Relaxed structures from a DFT study of interstitial W in GaN (P63mc)

They can include metastable forms, forms that only their symmetry keeps from distorting, and reference structures, such as a clean host or a free molecule. Many lattices were held, and may come from another functional. Learned potentials proposed many of the starting structures, and made any amorphous part.

A supercell with the defect (78 Ga, 78 N and 1 W atoms, charge +4), relaxed in r2SCAN:
157
Lattice="11.1438 -2.7574 5.1846 -1.592 -8.2721 10.3692 6.3679 -5.5148 -10.3692" pbc="T T T"
N 7.959 -6.428 -8.4
Ga 6.368 -7.364 -7.771
N 6.391 -7.379 -5.83
N 9.554 -7.361 -5.818
N 12.748 -7.353 -5.791
N 4.805 -4.631 -5.816
Ga 6.366 -9.211 -5.175
Ga 9.551 -9.194 -5.171
Ga 4.786 -6.507 -5.242
Ga 7.966 -6.444 -5.183
Ga 11.141 -6.444 -5.178
N 4.79 -6.588 -3.283
N 6.375 -9.239 -3.228
N 9.549 -9.203 -3.226
N 12.738 -9.192 -3.223
N 15.93 -9.192 -3.232
N 7.957 -6.44 -3.232
N 11.138 -6.449 -3.233
N 3.257 -3.724 -3.185
N 6.348 -3.669 -3.221
Ga 4.851 -4.833 -2.74
Ga 4.762 -10.111 -2.586
Ga 7.972 -10.134 -2.591
Ga 11.146 -10.102 -2.592
Ga 14.33 -10.104 -2.603
Ga 6.412 -7.423 -2.601
Ga 9.552 -7.367 -2.591
Ga 12.724 -7.361 -2.6
Ga 15.941 -7.363 -2.607
Ga 7.979 -4.617 -2.591
W 4.326 -2.499 -1.644
N 14.313 -10.12 -0.651
N 6.364 -7.333 -0.654
N 11.07 -4.616 -0.69
N 4.738 -4.471 -0.732
N 6.373 -12.867 -0.647
N 4.772 -10.102 -0.631
N 7.956 -10.1 -0.64
N 11.147 -10.089 -0.642
N 3.178 -7.354 -0.643
N 9.549 -7.352 -0.642
N 12.727 -7.357 -0.634
N 7.942 -4.601 -0.646
N 3.182 -1.835 -0.446
Ga 14.343 -6.532 -0.089
Ga 14.323 -11.95 0
Ga 4.766 -11.938 -0.002
Ga 7.941 -11.916 0.019
Ga 11.171 -11.891 0.017
Ga 6.366 -9.188 -0.003
Ga 9.551 -9.185 -0.001
Ga 12.735 -9.198 0.001
Ga 4.77 -6.486 -0.01
Ga 7.968 -6.443 0.002
Ga 11.131 -6.437 -0.005
Ga 9.519 -3.677 0.006
Ga 6.414 -3.711 0.062
Ga 1.486 -0.857 0.056
Ga 3.054 -3.921 0.191
N 14.307 -11.977 1.95
N 6.373 -9.178 1.946
N 9.563 -9.185 1.947
N 1.608 -6.427 1.947
N 4.779 -6.409 1.922
N 7.968 -6.426 1.944
N 11.172 -6.428 1.949
N 9.567 -14.688 2.044
N 4.786 -11.948 1.953
N 7.962 -11.948 1.962
N 11.144 -11.948 1.962
N 3.181 -9.19 1.992
N 12.745 -9.194 1.954
N 3.176 -3.695 2.035
N 6.354 -3.672 1.971
N 9.524 -3.675 1.95
Ga 6.374 -12.858 2.606
Ga 12.723 -12.878 2.607
Ga 14.298 -10.162 2.587
Ga 4.799 -10.112 2.571
Ga 7.972 -10.098 2.575
Ga 11.141 -10.109 2.595
Ga 9.557 -7.351 2.582
Ga 12.721 -7.38 2.607
Ga 3.192 -7.334 2.582
Ga 6.379 -7.34 2.574
Ga 1.554 -4.614 2.65
Ga 4.791 -4.604 2.643
Ga 7.957 -4.602 2.608
Ga 11.102 -4.6 2.587
Ga 3.171 -1.83 2.618
Ga 9.553 -12.818 2.655
Ga 6.388 -1.849 2.65
N 14.325 -15.621 4.548
N 4.818 -10.119 4.547
N 7.983 -10.115 4.52
N 11.134 -10.134 4.546
N 12.682 -7.394 4.549
N 3.196 -7.334 4.545
N 6.367 -7.332 4.521
N 9.546 -7.35 4.53
N 7.961 -4.59 4.547
N 11.15 -4.6 4.536
N 6.375 -12.876 4.554
N 9.552 -12.869 4.584
N 12.735 -12.874 4.563
N 1.593 -4.61 4.575
N 4.783 -4.591 4.568
N 1.569 -10.092 4.72
Ga 6.431 -9.162 5.118
Ga 3.281 -9.148 5.095
Ga 12.742 -14.705 5.213
Ga 4.798 -11.962 5.159
Ga 11.144 -11.961 5.204
Ga 14.323 -11.962 5.2
Ga 7.958 -11.94 5.18
Ga 9.557 -9.185 5.168
Ga 12.705 -9.245 5.188
Ga 1.59 -6.438 5.196
Ga 4.795 -6.419 5.195
Ga 7.963 -6.426 5.174
Ga 11.106 -6.436 5.196
Ga 6.376 -3.677 5.205
Ga 9.539 -3.672 5.185
Ga 1.413 -10.004 6.851
N 7.941 -11.938 7.127
N 9.576 -9.173 7.115
N 6.499 -9.129 7.077
N 1.605 -6.478 7.145
N 4.781 -6.439 7.143
N 7.973 -6.416 7.123
N 11.151 -6.435 7.138
N 12.742 -14.698 7.188
N 11.141 -11.949 7.177
N 3.264 -9.231 7.184
Ga 5.017 -10.063 7.63
Ga 9.52 -12.889 7.735
Ga 11.15 -10.082 7.743
Ga 12.729 -12.862 7.779
Ga 8.031 -10.111 7.764
Ga -0.025 -7.32 7.772
Ga 3.206 -7.333 7.805
Ga 6.395 -7.306 7.769
Ga 9.549 -7.341 7.771
N 4.648 -10.147 9.639
N 7.936 -10.113 9.716
N 11.122 -10.041 9.686
N 6.35 -7.353 9.719
N 3.192 -7.288 9.745
N 9.539 -7.339 9.722
Ga 10.957 -11.845 10.21
Ga 6.402 -9.157 10.369
Ga 9.526 -9.155 10.373
Ga 3.33 -8.961 10.568
N 10.969 -11.852 12.187
N 6.342 -9.204 12.3
N 9.528 -9.18 12.321
Ga 7.949 -10.113 12.963
